Relaxed structures: I-4 Hg2GeSe4(001) on F-43m ZnSe(100)

2 cells of Hg2GeSe4(001) on 4 of ZnSe(100), with [100] along [001]; the film is strained by −1.5% and −1.5% in the plane and +2.1% along its normal. The learned potential PET-MAD placed the film on the substrate, for up to three pairs of terminations. DFT then relaxed up to 6 Å on each side of the interface, with the rest of the substrate held and the rest of the film rigid, and the same atoms of each slab alone.

The interface (8 Ge, 16 Hg, 60 Se and 28 Zn atoms), relaxed in r2SCAN+rVV10:
112
Lattice="3.9914 3.9914 0 -7.9828 7.9828 0 0 0 53.76" pbc="T T F"
Zn 1.99 2.002 6.626
Zn -2.001 5.994 6.626
Se -0.246 1.996 6.75
Se -4.238 5.988 6.75
Se 0.238 5.988 6.745
Se -3.754 9.979 6.745
Zn -0.005 3.993 8.213
Zn 3.988 3.991 8.212
Zn -3.996 7.985 8.213
Zn -0.004 7.982 8.212
Se -2 4.002 9.641
Se 1.991 3.98 9.641
Se -5.991 7.994 9.641
Se -2.001 7.972 9.641
Zn -1.996 1.996 11.053
Zn 1.996 1.996 11.053
Zn -5.987 5.987 11.053
Zn -1.996 5.987 11.053
Se 0 1.996 12.464
Se -3.991 5.987 12.464
Se 0 5.987 12.464
Se -3.991 9.979 12.464
Zn 0 0 13.875
Zn -3.991 3.991 13.875
Zn 0 3.991 13.875
Zn -3.991 7.983 13.875
Se -1.996 3.991 15.286
Se 1.996 3.991 15.286
Se -5.987 7.983 15.286
Se -1.996 7.983 15.286
Zn -1.996 1.996 16.697
Zn 1.996 1.996 16.697
Zn -5.987 5.987 16.697
Zn -1.996 5.987 16.697
Se 0 1.996 18.109
Se -3.991 5.987 18.109
Se 0 5.987 18.109
Se -3.991 9.979 18.109
Zn -3.988 3.991 19.524
Zn -0.022 3.992 19.522
Zn -7.978 7.983 19.501
Zn -3.962 7.983 19.522
Se -2.002 4.031 20.945
Se 2.003 4.003 20.918
Se -1.982 7.941 20.945
Se -5.986 7.969 20.919
Zn -5.824 5.968 22.305
Zn 1.845 6.003 22.304
Zn -5.98 9.978 22.277
Zn -1.989 5.986 22.477
Se -0.04 2.158 23.647
Se -3.938 9.813 23.647
Se -4.009 5.798 23.865
Se 0.031 6.173 23.865
Zn -0.133 4.132 25.028
Zn -3.839 7.838 25.027
Hg -7.962 7.981 25.032
Se -2.17 4.138 26.454
Se -1.799 7.822 26.451
Se 1.826 3.908 26.666
Se -5.791 8.053 26.675
Ge -1.985 5.981 27.941
Ge -5.975 9.975 28.06
Hg -1.928 2.211 28.173
Hg -2.042 9.741 28.178
Se -3.738 5.713 29.549
Se -0.231 6.253 29.547
Se 0.217 1.699 29.594
Se -4.184 10.271 29.594
Hg 0.009 4.02 30.932
Hg -3.98 7.949 30.931
Se -2.275 3.793 32.294
Se 2.303 4.185 32.285
Se -6.266 7.784 32.294
Se -1.688 8.176 32.285
Ge -1.983 1.99 33.811
Ge -5.974 5.981 33.811
Hg -1.985 5.992 33.798
Hg -5.976 9.983 33.798
Se -0.173 2.262 35.322
Se 0.196 5.708 35.32
Se -4.164 6.254 35.322
Se -3.795 9.7 35.32
Hg -3.981 3.984 36.719
Hg -7.972 7.975 36.719
Se 1.717 3.793 38.081
Se -1.688 4.185 38.071
Se -2.275 7.784 38.081
Se -5.68 8.176 38.071
Hg -1.985 2.001 39.585
Hg -5.976 5.992 39.585
Ge -1.983 5.981 39.598
Ge -5.974 9.973 39.598
Se 0.196 1.717 41.107
Se -3.795 5.708 41.107
Se -0.173 6.254 41.108
Se -4.164 10.245 41.108
Hg 0.01 3.984 42.506
Hg -3.981 7.975 42.506
Se -6.257 7.879 43.848
Se -1.678 8.278 43.846
Se -2.283 3.681 43.858
Se 2.291 4.079 43.853
Hg -1.99 5.985 45.086
Ge -1.86 1.86 45.39
Ge -6.103 6.103 45.382
Hg -5.981 9.973 45.606
Se 0.165 5.52 46.845
Se -4.136 6.438 46.841
Se -0.221 2.083 46.982
Se -3.75 9.855 46.971
Hg 0.002 7.975 47.111

The strained slab of I-4 Hg2GeSe4(001) alone (8 Ge, 16 Hg and 32 Se atoms), relaxed in r2SCAN+rVV10:
56
Lattice="3.9914 3.9914 0 -7.9828 7.9828 0 0 0 34.56" pbc="T T F"
Hg -7.968 7.975 6.875
Se -1.844 4.199 6.996
Se -2.12 7.76 6.996
Se 1.553 3.805 7.151
Se -5.515 8.153 7.152
Ge -1.983 5.979 8.488
Hg -2.088 2.299 8.69
Hg -1.873 9.656 8.694
Ge -5.973 9.971 8.682
Se 0.163 1.676 10.119
Se -4.125 10.286 10.119
Se -3.707 5.716 10.157
Se -0.255 6.245 10.153
Hg 0.017 3.979 11.499
Hg -3.98 7.985 11.499
Se -2.27 3.789 12.86
Se 2.308 4.181 12.85
Se -6.261 7.78 12.86
Se -1.683 8.172 12.85
Ge -1.978 1.986 14.377
Ge -5.97 5.977 14.377
Hg -1.98 5.988 14.364
Hg -5.971 9.979 14.364
Se -0.168 2.258 15.887
Se 0.201 5.704 15.886
Se -4.159 6.249 15.887
Se -3.79 9.695 15.886
Hg -3.976 3.98 17.285
Hg -7.968 7.971 17.285
Se 1.722 3.789 18.647
Se -1.683 4.181 18.637
Se -2.27 7.78 18.647
Se -5.675 8.172 18.637
Hg -1.98 1.996 20.151
Hg -5.971 5.988 20.151
Ge -1.978 5.977 20.163
Ge -5.97 9.968 20.163
Se 0.201 1.712 21.672
Se -3.79 5.704 21.672
Se -0.168 6.249 21.674
Se -4.159 10.241 21.674
Hg 0.015 3.98 23.071
Hg -3.976 7.971 23.071
Se -2.278 3.677 24.424
Se 2.296 4.075 24.419
Se -6.252 7.875 24.413
Se -1.673 8.274 24.412
Hg -1.985 5.981 25.651
Ge -6.098 6.098 25.948
Ge -1.855 1.856 25.956
Hg -5.976 9.968 26.171
Se 0.17 5.516 27.41
Se -4.131 6.434 27.407
Se -0.216 2.079 27.547
Se -3.745 9.851 27.537
Hg 0.007 7.971 27.677

The interface (8 Ge, 16 Hg, 60 Se and 28 Zn atoms), relaxed in r2SCAN+rVV10:
112
Lattice="3.9914 3.9914 0 -7.9828 7.9828 0 0 0 57.6" pbc="T T F"
Se -0.01 1.993 7.137
Se -4.001 5.985 7.137
Zn -0.003 0.492 8.862
Zn 0 3.499 8.859
Zn -3.995 4.484 8.862
Zn -3.992 7.491 8.859
Se -1.997 3.993 10.18
Se 1.991 3.994 10.183
Se -5.989 7.984 10.18
Se -2.001 7.985 10.183
Zn -1.974 5.989 11.61
Zn 1.976 5.99 11.611
Zn -5.965 9.981 11.61
Zn -2.016 9.982 11.611
Se 0 1.996 13.016
Se -3.991 5.987 13.016
Se 0 5.987 13.016
Se -3.991 9.979 13.016
Zn 0 0 14.427
Zn -3.991 3.991 14.427
Zn 0 3.991 14.427
Zn -3.991 7.983 14.427
Se -1.996 3.991 15.838
Se 1.996 3.991 15.838
Se -5.987 7.983 15.838
Se -1.996 7.983 15.838
Zn -1.996 1.996 17.25
Zn 1.996 1.996 17.25
Zn -5.987 5.987 17.25
Zn -1.996 5.987 17.25
Se 0 1.996 18.661
Se -3.991 5.987 18.661
Se 0 5.987 18.661
Se -3.991 9.979 18.661
Zn 0 0 20.072
Zn -3.991 3.991 20.072
Zn 0 3.991 20.072
Zn -3.991 7.983 20.072
Se -1.998 3.987 21.491
Se 1.997 3.99 21.47
Se -5.985 7.993 21.493
Se -1.997 7.974 21.467
Zn 1.981 2.029 22.9
Zn -1.992 6.005 22.889
Zn 1.997 5.959 22.891
Zn -1.991 9.956 22.865
Se -0.01 1.999 24.324
Se -3.999 5.948 24.31
Se -0.004 5.961 24.311
Se -3.976 9.963 24.301
Zn -3.484 3.94 25.648
Zn -4.467 7.934 25.593
Zn -7.503 7.954 25.615
Zn -0.511 3.991 25.68
Se -5.965 8.254 27.307
Se -2.019 3.957 27.397
Hg -5.515 6.16 29.503
Se 0.594 2.336 29.797
Se 0.352 5.865 29.789
Se -3.056 6.287 29.907
Se -3.959 9.904 29.946
Ge 0.457 4.103 31.309
Hg 0.375 0.383 31.449
Hg -3.416 3.834 31.427
Ge -3.51 8.084 31.463
Se -1.281 3.832 32.947
Se 2.214 4.366 32.937
Se -5.363 7.774 32.894
Se -1.66 8.405 32.889
Hg -1.526 6.111 34.27
Hg -5.513 10.074 34.269
Se 0.183 1.907 35.634
Se -3.808 5.899 35.634
Se 0.77 6.291 35.625
Se -3.222 10.282 35.625
Hg 0.473 4.106 37.138
Hg -3.518 8.098 37.138
Ge -3.517 4.096 37.151
Ge -7.508 8.087 37.151
Se 2.654 3.822 38.66
Se -1.706 4.368 38.662
Se -1.337 7.814 38.66
Se -5.698 8.359 38.662
Hg -1.523 2.098 40.059
Hg -5.515 6.09 40.059
Se 0.769 2.299 41.411
Se 0.183 5.899 41.421
Se -3.222 6.291 41.411
Se -3.808 9.89 41.421
Hg -3.518 4.106 42.925
Ge 0.475 4.096 42.938
Hg -7.51 8.098 42.925
Ge -3.516 8.087 42.938
Se -1.337 3.822 44.447
Se 2.285 4.368 44.448
Se -5.329 7.814 44.447
Se -1.706 8.359 44.448
Hg -1.523 6.09 45.846
Hg -5.515 10.081 45.846
Se 0.175 1.795 47.198
Se -3.799 5.993 47.188
Se 0.78 6.393 47.186
Se -3.234 10.176 47.193
Hg 0.468 4.099 48.426
Ge -3.645 4.217 48.722
Ge -7.385 7.957 48.73
Hg -3.523 8.087 48.946
Se 2.623 3.634 50.185
Se -1.678 4.552 50.181
Se -1.292 7.97 50.311
Se -5.745 8.181 50.322
Hg -1.532 2.098 50.451
